Relaxed structures: amorphous SiO2/HfO2 with an oxide layer of 75% Yb and 25% Nb

Each slab has the added oxide between SiO2 below and HfO2 above. Learned potentials melted, quenched and relaxed it. DFT then relaxed only its middle, for up to 12 steps.

A slab (Hf24Nb2O110Si24Yb6), relaxed in r2SCAN:
166
Lattice="10.5 0 0 0 10.5 0 0 0 29" pbc="T T F"
O 6.931 1.698 5.032
O 6.355 4.455 5.262
O 7.755 9.486 5.256
O 8.863 3.273 5.381
O 6.727 7.056 5.531
O 9.401 7.14 5.619
Si 7.271 3.165 5.676
Si 6.895 0.259 5.834
O 5.298 10.439 5.836
O 0.881 2.665 5.869
O 4.234 6.1 5.946
Si 8.002 7.991 5.918
Si 5.842 5.8 6.077
O 1.516 6.285 6.085
O 3.029 1.208 6.454
Si 10.006 3.238 6.518
O 3.01 3.944 6.476
Si 10.464 6.344 6.625
Si 2.876 5.554 6.67
Si 2.219 2.569 6.788
Si 4.367 0.51 7.04
O 10.113 4.796 6.964
O 7.133 3.147 7.289
O 7.339 0.576 7.392
O 8.03 8.326 7.503
O 6.109 5.636 7.664
O 9.803 2.257 7.837
O 5.075 1.674 7.942
O 10.271 7.116 8.049
O 4.183 9.731 8.002
Si 6.678 1.872 8.159
O 2.779 5.827 8.27
O 1.797 2.549 8.368
Si 8.895 7.682 8.708
Si 0.422 2.014 9.017
Si 6.265 6.593 8.989
O 5.803 8.173 9.144
O 0.59 0.424 9.325
O 7.852 6.59 9.364
Si 4.394 8.961 9.435
Si 3.492 6.243 9.644
O 6.918 2.094 9.732
O 3.253 7.845 9.675
O 9.328 8.855 9.652
O 5.078 5.879 9.836
O 0.162 2.921 10.339
Si 10.072 10.096 10.3
O 8.926 0.718 10.5
O 2.896 5.532 10.95
O 4.334 9.749 10.91
Si 7.743 1.628 11.039
O 0.157 9.625 11.684
O 8.454 2.869 11.83
Si 10.083 3.114 11.842
O 8.913 7.172 11.753
O 6.918 0.747 12.101
O 10.252 4.664 12.349
Si 3.704 5.039 12.271
O 3.546 3.476 12.449
Si 3.62 9.801 12.415
O 5.266 5.563 12.492
O 2.376 0.303 12.556
O 0.335 2.14 12.914
O 3.156 8.317 12.964
Nb 9.574 6.289 13.068
O 6.226 7.987 13.152
O 0.676 7.374 13.412
Yb 0.062 0.052 13.464
O 2.82 5.743 13.472
Hf 6.664 9.887 13.452
O 4.676 10.429 13.543
Yb 2.756 2.037 13.636
Si 6.13 6.433 13.579
Si 2.261 7.237 13.745
O 7.739 6.017 13.968
O 8.627 9.704 14.273
O 4.458 2.558 15.014
O 5.382 6.053 14.979
O 1.263 0.861 15.137
O 2.288 7.212 15.404
O 6.724 10.373 15.434
O 10.187 5.516 15.528
Hf 4.787 4.34 15.785
Si 8.054 9.243 15.896
Yb 4.881 0.635 16.102
O 2.66 4.449 16.116
O 9.38 8.171 16.053
O 3.169 9.743 16.075
Yb 8.022 6.107 16.224
O 6.902 8.032 16.219
O 6.691 4.123 16.335
Nb 1.323 5.815 16.32
Si 2.025 0.335 16.443
O 2.974 1.548 17.035
O 8.167 9.832 17.552
O 1.188 10.058 17.642
O 5.432 1.755 17.88
O 4.618 4.253 17.866
O 1.287 7.131 17.857
O 4.968 9.764 17.939
O 1.031 4.63 18.006
O 8.498 4.689 18.005
Yb 3.157 8.575 18.04
O 4.846 7.129 18.069
Yb 9.994 8.56 18.096
O 8.351 2.126 18.154
Hf 2.765 3.283 18.241
Hf 6.658 3.329 18.232
O 8.206 7.202 18.194
O 1.014 2.164 18.288
Hf 6.495 8.443 18.307
Hf 9.933 3.358 18.653
Hf 4.889 0.66 19.524
Hf 1.267 0.636 19.595
Hf 8.266 0.675 19.582
O 6.491 4.791 19.636
Hf 4.698 5.857 19.591
O 3.006 10.092 19.582
O 10.005 10.105 19.619
O 2.933 4.767 19.679
Hf 8.283 5.921 19.687
Hf 1.248 6.003 19.678
O 6.641 9.974 19.745
O 3.139 2.098 19.901
O 2.969 7.265 20.018
O 10.088 7.293 20.012
O 6.545 2.051 20.082
O 10.031 4.763 20.064
O 6.495 7.277 20.072
O 9.93 2.046 20.172
O 1.276 0.892 21.713
O 4.779 0.892 21.712
O 8.274 0.886 21.71
O 1.27 6.141 21.711
O 4.777 6.143 21.708
O 8.28 6.136 21.709
O 1.277 3.417 21.901
O 4.776 3.418 21.899
O 8.276 3.412 21.905
O 1.276 8.667 21.902
O 4.776 8.669 21.9
O 8.278 8.663 21.902
Hf 3.026 2.301 22.194
Hf 6.525 2.299 22.195
Hf 10.027 2.298 22.194
Hf 10.026 7.547 22.195
Hf 3.025 7.553 22.191
Hf 6.525 7.55 22.19
Hf 1.276 4.885 23.293
Hf 4.776 4.886 23.29
Hf 8.276 4.884 23.293
Hf 1.277 10.134 23.294
Hf 4.777 10.135 23.293
Hf 8.276 10.132 23.293
O 3.026 0.926 23.665
O 6.527 0.926 23.669
O 10.024 0.924 23.665
O 3.027 3.736 23.719
O 6.523 3.736 23.72
O 10.027 3.733 23.72
O 3.025 6.177 23.661
O 6.526 6.177 23.661
O 10.024 6.174 23.67
O 3.027 8.985 23.721
O 6.525 8.984 23.716
O 10.027 8.983 23.721

A slab (Hf24Nb2O110Si24Yb6), relaxed in r2SCAN:
166
Lattice="10.5 0 0 0 10.5 0 0 0 29" pbc="T T F"
O 0.493 5.216 5.048
O 2.573 7.153 5.235
O 10.473 7.84 5.49
O 10.097 2.412 5.651
Si 1.056 6.641 5.673
O 5.292 7.533 5.755
O 3.752 9.564 5.788
O 7.954 8.522 5.901
Si 0.107 3.94 6.04
O 7.368 5.939 6.115
Si 3.743 7.962 6.088
O 5.491 1.182 6.254
Si 6.806 7.455 6.371
Si 9.496 8.738 6.443
O 10.063 10.273 6.378
O 2.925 1.389 6.527
Si 4.159 0.345 6.68
O 1.523 3.655 6.744
O 8.011 1.134 6.788
Si 9.605 1.288 6.759
O 6.892 3.44 6.908
O 9.396 4.462 6.977
Si 7.82 4.749 7.141
Si 6.64 1.864 7.185
O 1.114 6.364 7.265
Si 2.595 2.684 7.417
O 3.906 3.559 7.736
O 3.295 7.754 7.652
O 6.683 7.696 7.983
O 9.544 8.254 8.004
O 5.128 5.672 8.204
O 4.412 10.347 8.216
O 10.08 1.79 8.253
Si 2.109 6.927 8.397
O 7.615 5.301 8.659
O 6.284 1.548 8.75
O 2.072 2.208 8.853
Si 4.027 4.717 8.857
Si 6.416 6.373 8.867
O 2.719 5.628 9.131
O 0.793 10.241 9.067
Si 0.047 8.8 9.212
Si 0.737 1.353 9.289
Si 5.425 0.332 9.402
O 1.258 7.761 9.451
O 6.589 9.893 10.067
O 4.28 4.032 10.293
O 6.361 6.707 10.461
O 9.624 8.83 10.508
O 4.367 0.593 10.627
O 0.316 1.702 10.819
O 1.922 3.59 11.713
Si 3.479 4.06 11.712
O 2.628 9.227 11.734
Si 6.732 9.944 11.719
Si 7.131 6.131 11.808
Si 3.989 10.065 11.841
O 7.009 4.552 11.858
O 8.685 6.69 11.873
Si 9.227 8.234 11.937
O 5.326 9.132 12.138
O 6.802 0.962 12.233
Si 0.816 2.473 12.186
O 3.631 5.52 12.384
O 7.961 9.135 12.376
O 4.306 2.957 12.603
Yb 6.471 2.864 12.896
O 10.018 3.163 12.941
O 0.012 8.354 12.93
O 6.409 6.827 13.149
O 1.476 1.395 13.248
O 3.824 0.332 13.289
Yb 1.659 9.76 13.516
Hf 4.349 6.783 13.692
Nb 3.482 2.077 14.319
O 2.542 7.612 14.28
Si 9.521 3.601 14.437
O 7.878 3.714 14.484
Yb 0.361 6.969 14.578
O 2.452 3.587 14.705
O 10.36 4.906 14.94
O 5.246 2.555 14.972
O 5.295 5.454 15
O 8.808 7.622 15.066
O 5.028 8.078 15.153
Hf 6.79 7.156 15.276
O 8.544 0.126 15.421
O 2.784 0.786 15.608
O 9.941 2.459 15.585
O 0.639 8.896 15.645
Hf 6.326 3.953 16.073
Si 8.901 1.417 16.326
Hf 9.306 9.033 16.422
Yb 1.51 4.257 16.483
Yb 2.844 8.18 16.461
O 7.288 5.706 16.636
O 1.664 6.501 16.686
O 7.607 2.322 16.771
O 7.273 8.355 16.972
O 9.636 0.586 17.577
Hf 3.234 1.103 17.576
O 2.913 3.116 17.626
O 5.107 0.435 17.672
O 5.461 3.668 17.835
O 4.429 7.725 17.775
O 2.412 9.811 17.918
O 9.694 7.503 17.988
O 0.098 4.37 18.072
Hf 7.892 6.597 18.347
Hf 5.9 9.163 18.381
Yb 6.484 1.869 18.645
Hf 0.96 6.474 18.727
O 8.019 4.809 19.143
O 2.696 5.435 19.066
O 7.421 10.323 19.092
Hf 4.012 3.822 19.423
O 6.534 7.493 19.352
O 2.663 1.29 19.464
O 2.131 7.859 19.482
Hf 9.296 0.492 19.65
O 8.274 2.289 19.574
Nb 9.574 3.824 19.638
Hf 4.036 7.072 19.625
O 4.538 9.125 20.016
Hf 2.363 9.986 19.997
O 0.054 2.124 20.149
O 5.114 2.308 20.139
O 5.03 5.399 20.118
O 0.267 9.64 20.069
O 10.442 5.59 20.209
O 3.857 0.348 21.785
O 9.108 0.345 21.78
O 9.109 3.847 21.776
O 3.857 3.852 21.787
O 3.857 7.348 21.787
O 9.106 7.346 21.777
O 1.137 0.345 21.984
O 6.387 0.344 21.971
O 1.139 3.843 21.981
O 6.388 3.845 21.972
O 1.138 7.346 21.982
O 6.384 7.342 21.979
Hf 0.025 2.094 22.266
Hf 5.272 2.094 22.262
Hf 0.025 5.594 22.262
Hf 5.27 5.592 22.27
Hf 0.024 9.094 22.265
Hf 5.272 9.095 22.264
Hf 2.611 0.344 23.372
Hf 7.858 0.342 23.363
Hf 2.61 3.844 23.373
Hf 7.86 3.842 23.361
Hf 2.61 7.345 23.374
Hf 7.861 7.341 23.363
O 3.907 2.098 23.739
O 9.156 2.097 23.737
O 3.907 5.595 23.748
O 9.156 5.592 23.734
O 3.909 9.097 23.743
O 9.157 9.091 23.737
O 1.465 2.095 23.798
O 6.714 2.092 23.785
O 1.464 5.595 23.793
O 6.715 5.59 23.791
O 1.466 9.095 23.797
O 6.716 9.095 23.786

A slab (Hf24Nb2O110Si24Yb6), relaxed in r2SCAN:
166
Lattice="10.5 0 0 0 10.5 0 0 0 29" pbc="T T F"
O 1.396 0.926 5.112
O 4.021 1.155 5.153
O 2.792 8.955 5.158
O 6.609 2.054 5.307
O 0.823 3.657 5.417
Si 2.76 0.124 5.572
O 9.337 1.757 5.559
O 4.261 6.503 5.609
O 4.731 3.863 5.682
Si 0.438 2.083 5.802
Si 5.057 2.26 5.84
O 1.676 6.366 6.006
Si 2.963 7.455 5.989
O 9.622 5.495 6.218
Si 7.914 2.068 6.312
Si 0.707 5.04 6.356
Si 5.08 5.308 6.407
O 6.716 5.609 6.42
O 8.079 3.522 7.016
Si 8.201 5.135 6.989
O 2.84 0.066 7.191
O 0.707 1.94 7.384
O 7.493 1.018 7.503
O 5.08 1.998 7.453
O 3.342 8.028 7.466
O 5.368 9.921 7.766
O 1.086 4.467 7.868
O 4.499 5.243 7.936
Si 3.788 9.513 7.959
Si 6.01 0.874 8.182
O 8.447 5.785 8.446
Si 0.792 3.009 8.587
O 9.964 2.633 9.44
O 9.556 10.362 9.43
Si 4.786 5.55 9.494
O 1.96 2.77 9.64
O 10.182 7.676 9.611
O 3.474 9.363 9.58
Si 8.816 6.72 9.7
O 5.768 1.127 9.761
O 4.817 7.133 9.805
O 7.914 8.09 10.019
O 3.564 4.728 10.065
Si 9.325 8.966 10.227
Si 9.686 1.266 10.291
O 6.067 4.945 10.317
Si 3.741 8.081 10.565
Si 2.793 3.543 10.773
O 2.529 7.079 10.949
O 8.891 5.718 10.962
O 8.351 1.524 11.095
Si 5.22 1.635 11.194
O 3.764 2.341 11.271
O 0.374 0.96 11.433
O 6.197 2.787 11.794
O 1.933 4.433 11.843
O 9.555 9.291 11.817
Si 5.928 4.421 11.867
O 4.251 8.627 12.004
Si 1.979 6.072 12.111
O 0.458 6.566 12.243
O 5.287 0.481 12.295
Si 9.56 5.838 12.442
Si 10.311 10.487 12.65
O 4.631 4.859 12.662
Yb 8.347 2.675 12.785
O 7.187 4.668 12.816
Si 4.733 9.713 13.095
O 9.615 4.373 13.174
O 8.74 6.723 13.541
O 2.597 6.456 13.555
O 9.489 1.002 13.666
O 0.807 9.837 13.767
O 6.033 9.083 13.908
O 3.58 10.007 14.189
Hf 7.961 5.281 14.569
Yb 4.214 5.452 14.64
Yb 2.094 8.28 14.684
O 7.784 3.077 14.969
O 6.307 6.275 15.043
O 5.572 1.231 15.475
O 4.071 7.425 15.493
Nb 5.916 8.148 15.539
Yb 0.158 0.587 15.551
O 0.588 7.308 15.839
O 1.735 1.924 16.01
Yb 3.548 0.628 16.138
O 4.891 4.064 16.066
O 1.463 4.805 16.067
O 9.255 5.24 16.106
Nb 7.139 1.765 16.176
O 8.545 0.451 16.266
Si 0.27 5.861 16.38
O 1.76 9.727 16.399
O 7.461 8.48 16.643
O 4.952 9.447 16.69
Hf 1.815 3.364 17.404
O 3.682 2.36 17.707
O 7.008 2.923 17.763
O 10.339 3.002 17.879
O 10.365 0.364 17.981
Hf 5.095 4.063 17.959
O 0.056 5.759 18.04
O 6.75 0.454 18.107
O 6.694 5.463 18.096
Hf 8.474 9.686 18.056
Yb 8.706 4.42 18.212
O 3.276 4.95 18.213
Hf 1.402 9.546 18.395
O 3.355 10.394 18.409
Hf 5.301 9.483 18.623
O 9.999 8.489 18.723
O 4.772 7.641 19.096
O 1.905 7.787 19.212
O 7.135 8.575 19.217
O 1.744 2.629 19.445
Hf 3.45 1.56 19.622
Hf 10.347 1.735 19.551
Hf 3.279 6.326 19.638
Hf 6.653 6.683 19.644
Hf 6.963 1.757 19.706
O 5.176 2.745 19.685
Hf 0.045 6.82 19.687
O 8.621 2.903 19.834
O 8.602 0.324 19.986
O 8.628 5.873 19.978
O 1.458 0.198 20.119
O 5.155 0.241 20.201
O 5.088 5.431 20.193
O 1.521 5.504 20.245
O 3.344 1.456 21.779
O 6.834 1.457 21.78
O 10.334 1.456 21.777
O 3.342 6.705 21.778
O 6.836 6.707 21.778
O 10.339 6.707 21.777
O 3.341 4.175 21.968
O 6.843 4.176 21.97
O 10.339 4.176 21.966
O 3.338 9.427 21.977
O 6.832 9.425 21.979
O 10.334 9.427 21.98
Hf 1.586 0.038 22.261
Hf 5.086 0.043 22.266
Hf 8.583 0.039 22.263
Hf 1.59 5.29 22.255
Hf 5.091 5.293 22.255
Hf 8.59 5.291 22.256
Hf 3.338 2.704 23.362
Hf 6.838 2.705 23.364
Hf 10.337 2.704 23.36
Hf 3.337 7.951 23.366
Hf 6.833 7.951 23.367
Hf 10.335 7.95 23.366
O 1.587 1.404 23.733
O 5.087 1.408 23.743
O 8.584 1.405 23.736
O 1.586 6.651 23.733
O 5.087 6.653 23.737
O 8.587 6.653 23.735
O 1.587 3.846 23.78
O 8.591 3.849 23.786
O 5.089 3.851 23.781
O 1.586 9.094 23.789
O 5.083 9.098 23.795
O 8.582 9.095 23.791

A slab (Hf24Nb2O110Si24Yb6), relaxed in r2SCAN:
166
Lattice="10.5 0 0 0 10.5 0 0 0 29" pbc="T T F"
O 1.267 0.123 5.138
O 0.49 7.967 5.243
O 6.557 0.323 5.333
O 2.345 2.781 5.31
O 9.202 10.196 5.379
O 3.813 0.568 5.45
O 9.549 5.747 5.631
O 5.148 8.707 5.739
Si 0.176 9.542 5.711
Si 2.338 1.19 5.768
O 1.743 5.409 5.796
O 7.135 4.186 5.957
O 4.388 4.452 6.024
Si 0.481 6.482 6.029
Si 5.132 10.328 5.996
O 7.004 6.656 6.052
Si 2.765 4.144 6.166
Si 8.097 5.47 6.332
Si 7.849 10.387 6.264
Si 6.256 7.944 6.671
Si 5.749 4.013 6.847
O 7.51 8.94 6.935
O 0.181 9.492 7.325
O 1.971 1.234 7.352
O 5.652 2.505 7.401
O 7.8 0.941 7.525
O 5.297 0.058 7.621
O 0.517 6.892 7.603
O 2.685 3.723 7.736
O 8.501 5.274 7.907
O 5.387 7.601 8.001
Si 6.307 1.23 8.173
O 5.978 4.854 8.238
Si 0.326 8.301 8.393
O 2.426 8.404 8.365
Si 2.272 2.344 8.481
Si 3.92 8.02 8.837
Si 7.361 5.091 9.086
O 0.832 2.341 9.249
O 7.908 3.699 9.732
O 6.168 1.054 9.751
O 3.317 2.198 9.756
O 4.609 9.19 9.793
O 10.287 8.082 9.86
O 3.817 6.846 10.009
O 7.123 6.234 10.181
O 0.556 10.343 10.288
Si 0.483 1.436 10.549
Si 5.292 10.437 10.547
O 9.53 1.931 11.001
Si 8.603 3.258 11.106
Si 0.493 8.938 11.139
Yb 5.934 7.466 11.337
Si 3.225 1.964 11.426
O 1.968 8.272 11.375
O 4.259 0.673 11.54
Si 2.954 6.957 11.454
O 6.289 9.625 11.527
O 1.633 1.631 11.673
O 1.949 5.694 11.721
O 9.473 4.46 11.79
O 7.357 2.781 12.007
O 4.223 6.999 12.448
O 10.094 8.984 12.432
O 3.539 2.842 12.707
Nb 0.496 5.072 12.846
Si 7.414 2.088 13.444
O 8.034 0.597 13.525
O 7.096 8.383 13.502
Hf 5.881 10.217 13.525
O 1.053 3.702 13.848
O 5.869 1.763 13.897
O 4.126 9.537 13.876
O 7.357 5.879 14.145
O 0.214 6.356 14.124
Yb 9.17 9.415 14.256
O 8.084 3.159 14.426
Yb 2.538 2.355 14.607
Si 7.098 7.364 14.782
O 1.053 0.941 15.1
Si 7.616 4.564 15.121
O 5.642 7.399 15.505
O 0.462 8.889 15.517
O 6.041 10.14 15.515
O 6.101 4.242 15.681
O 3.079 7.288 15.738
O 3.318 4.037 15.813
Hf 4.4 5.698 15.774
O 8.275 7.905 15.757
Hf 4.262 9.116 15.804
O 3.717 0.864 16.008
Yb 5.703 1.883 16.102
O 8.805 4.884 16.116
Yb 0.921 6.871 16.098
Si 0.524 10.399 16.179
O 9.397 0.149 16.43
O 1.441 10.235 17.549
O 7.126 2.152 17.73
O 1.822 5.575 17.652
O 4.564 5.669 17.651
O 4.551 2.508 17.821
O 4.243 9.517 17.797
Hf 8.248 7.814 17.938
O 7.134 9.589 17.942
O 9.632 2.317 17.974
O 1.982 2.494 17.954
O 7.215 6.082 17.953
O 10.063 6.84 17.958
Hf 3.311 0.829 18.107
Yb 8.457 4.17 18.059
Hf 3.235 4.134 18.164
Nb 8.649 0.641 18.358
O 9.52 9.272 18.675
Hf 0.81 5.962 19.328
Hf 5.902 2.497 19.448
Hf 0.584 2.583 19.404
O 10.059 4.368 19.425
Hf 5.811 5.978 19.408
Hf 5.72 9.366 19.404
Hf 0.805 9.606 19.471
O 4.79 0.736 19.575
O 4.806 7.648 19.604
O 4.688 4.205 19.651
O 10.056 0.805 19.782
O 7.213 4.137 19.837
O 1.641 7.799 19.804
O 7.365 7.778 19.844
O 2.099 0.683 19.856
O 7.377 0.837 19.887
O 2.043 4.266 19.868
O 0.884 2.5 21.51
O 6.13 2.506 21.515
O 0.875 6.004 21.514
O 6.127 6 21.5
O 0.877 9.495 21.515
O 6.13 9.496 21.509
O 3.408 2.498 21.709
O 8.656 2.503 21.703
O 3.401 6 21.702
O 8.654 6.003 21.712
O 3.405 9.498 21.703
O 8.655 9.504 21.716
Hf 2.292 0.749 21.995
Hf 7.543 0.753 21.999
Hf 2.291 4.249 21.993
Hf 7.54 4.253 21.994
Hf 2.287 7.75 21.997
Hf 7.542 7.752 21.994
Hf 4.876 2.5 23.098
Hf 10.127 2.502 23.092
Hf 4.878 5.999 23.085
Hf 10.125 6.001 23.101
Hf 4.876 9.497 23.091
Hf 10.128 9.501 23.102
O 3.73 0.748 23.522
O 6.169 0.749 23.466
O 0.921 0.751 23.465
O 8.981 0.758 23.527
O 8.979 4.25 23.522
O 0.92 4.253 23.465
O 3.729 4.251 23.519
O 6.17 4.256 23.466
O 3.729 7.749 23.518
O 6.169 7.746 23.461
O 0.919 7.752 23.475
O 8.978 7.752 23.527

A slab (Hf24Nb2O110Si24Yb6), relaxed in r2SCAN:
166
Lattice="10.5 0 0 0 10.5 0 0 0 30" pbc="T T F"
O 7.506 3.908 5.474
O 5.923 6.235 5.664
O 10.264 2.8 5.752
Si 6.281 4.722 6.236
Si 8.931 3.667 6.261
O 4.933 3.802 6.308
O 3.517 6.931 6.293
O 5.306 8.948 6.306
O 1.143 0.468 6.382
O 2.437 2.69 6.388
Si 5.055 7.336 6.53
O 4.754 1.205 6.6
O 9.44 5.187 6.57
Si 0.943 2.064 6.667
O 1.452 8.335 6.788
Si 3.985 2.627 6.937
O 1.377 5.684 7.113
Si 2.263 7.018 7.296
Si 4.836 10.209 7.265
Si 1.723 9.815 7.367
O 8.547 2.899 7.643
O 6.855 5.044 7.725
O 3.308 9.922 7.692
Si 10.419 5.594 7.792
O 5.298 7.05 8.117
O 0.447 2.175 8.237
O 3.798 2.827 8.541
O 10.167 6.987 8.568
O 5.816 10.239 8.57
Si 6.586 6.3 8.709
Si 9.658 3 8.822
O 7.691 7.498 8.774
O 1.031 9.946 8.789
O 2.628 7.058 8.877
O 10.247 4.505 8.974
Si 9.062 7.383 9.642
Si 3.622 2.257 10.049
Si 5.232 10.248 10.115
O 6.288 5.72 10.154
O 9.518 8.794 10.25
O 4.049 9.115 10.178
Si 2.98 7.883 10.256
Si 0.489 9.523 10.272
O 4.908 1.331 10.388
O 9.204 3.018 10.372
O 2.445 1.23 10.481
O 9.024 6.072 10.696
O 1.565 8.442 10.807
O 3.288 3.597 10.912
Si 9.654 4.498 11.086
O 6.272 9.901 11.289
O 0.376 0.222 11.356
O 0.74 4.615 11.384
O 3.461 6.826 11.37
Si 1.742 0.925 11.956
Si 2.067 3.86 11.958
Yb 7.072 5.872 12.017
O 8.709 4.348 12.408
O 1.543 2.45 12.558
O 7.231 7.96 12.691
Si 6.466 9.438 12.826
Si 3.608 6.352 12.902
O 2.469 0.003 13.038
O 2.766 4.88 13.037
O 5.185 6.124 13.199
O 5.166 8.87 13.71
O 7.084 10.486 13.864
O 2.91 7.154 14.111
O 7.357 5.587 14.194
Nb 8.659 4.13 14.472
O 7.382 2.767 14.638
Hf 6.455 7.3 14.561
Yb 3.186 9.327 14.639
O 10.339 5.253 14.65
O 10.071 2.672 15.072
O 8.373 7.802 15.204
Yb 2.281 5.001 15.298
O 2.773 3.015 15.487
O 9.734 10.369 15.466
Yb 6.607 1.024 15.641
O 4.209 0.751 15.934
Si 8.89 9.092 16.03
O 5.407 7.598 16.196
O 1.957 8.885 16.318
O 8.36 4.733 16.4
Nb 10.135 1.516 16.471
Si 3.062 1.815 16.497
Yb 9.842 6.252 16.458
O 3.998 5.351 16.614
O 7.582 9.778 16.714
O 1.567 1.066 16.784
O 8.208 1.87 17.023
O 1.127 5.268 17.003
O 9.822 8.362 17.18
Si 4.696 6.641 17.276
O 3.424 2.468 17.998
Hf 1.2 9.406 17.974
O 10.212 2.915 18.053
Hf 8.227 3.63 18.089
O 3.803 7.634 18.237
O 9.977 0.18 18.337
O 5.757 5.878 18.325
O 6.279 3.191 18.388
O 6.186 0.43 18.639
O 9.625 5.439 18.643
O 2.922 10.296 18.749
Hf 4.529 4.1 18.773
Hf 0.97 4.446 18.808
Hf 8.026 9.793 18.788
O 2.829 5.178 18.977
O 6.515 8.399 18.976
Hf 4.741 9.47 19.122
O 1.224 7.858 19.347
O 8.953 8.458 19.867
O 1.404 2.833 19.961
O 8.196 2.866 19.975
Hf 2.845 1.438 20.102
Yb 10.038 1.602 20.082
Hf 6.393 1.822 20.111
Hf 2.866 6.851 20.086
Hf 6.218 6.812 20.177
Hf 9.803 6.805 20.175
O 4.55 2.803 20.293
O 8.006 0.382 20.52
O 4.636 0.307 20.646
O 4.686 5.508 20.578
O 1.02 5.63 20.599
O 7.987 5.883 20.599
O 4.501 8.089 20.565
O 1.2 0.332 20.658
O 2.842 6.771 22.241
O 6.34 6.775 22.24
O 9.846 6.772 22.244
O 2.844 1.524 22.257
O 6.344 1.528 22.257
O 9.845 1.523 22.258
O 2.843 4.242 22.442
O 6.345 4.247 22.444
O 9.847 4.242 22.439
O 2.843 9.497 22.448
O 9.843 9.496 22.448
O 6.345 9.5 22.451
Hf 1.094 0.111 22.74
Hf 4.594 0.111 22.739
Hf 8.095 0.112 22.741
Hf 1.096 5.359 22.723
Hf 4.593 5.358 22.722
Hf 8.097 5.358 22.72
Hf 2.844 2.774 23.839
Hf 6.345 2.776 23.839
Hf 9.846 2.776 23.838
Hf 2.842 8.018 23.83
Hf 6.343 8.018 23.83
Hf 9.843 8.02 23.831
O 1.097 1.477 24.216
O 4.595 1.476 24.215
O 8.095 1.479 24.216
O 1.097 6.722 24.2
O 4.592 6.721 24.198
O 8.092 6.724 24.194
O 1.094 3.921 24.257
O 4.593 3.919 24.255
O 8.097 3.921 24.254
O 1.092 9.164 24.261
O 4.592 9.162 24.259
O 8.094 9.164 24.263
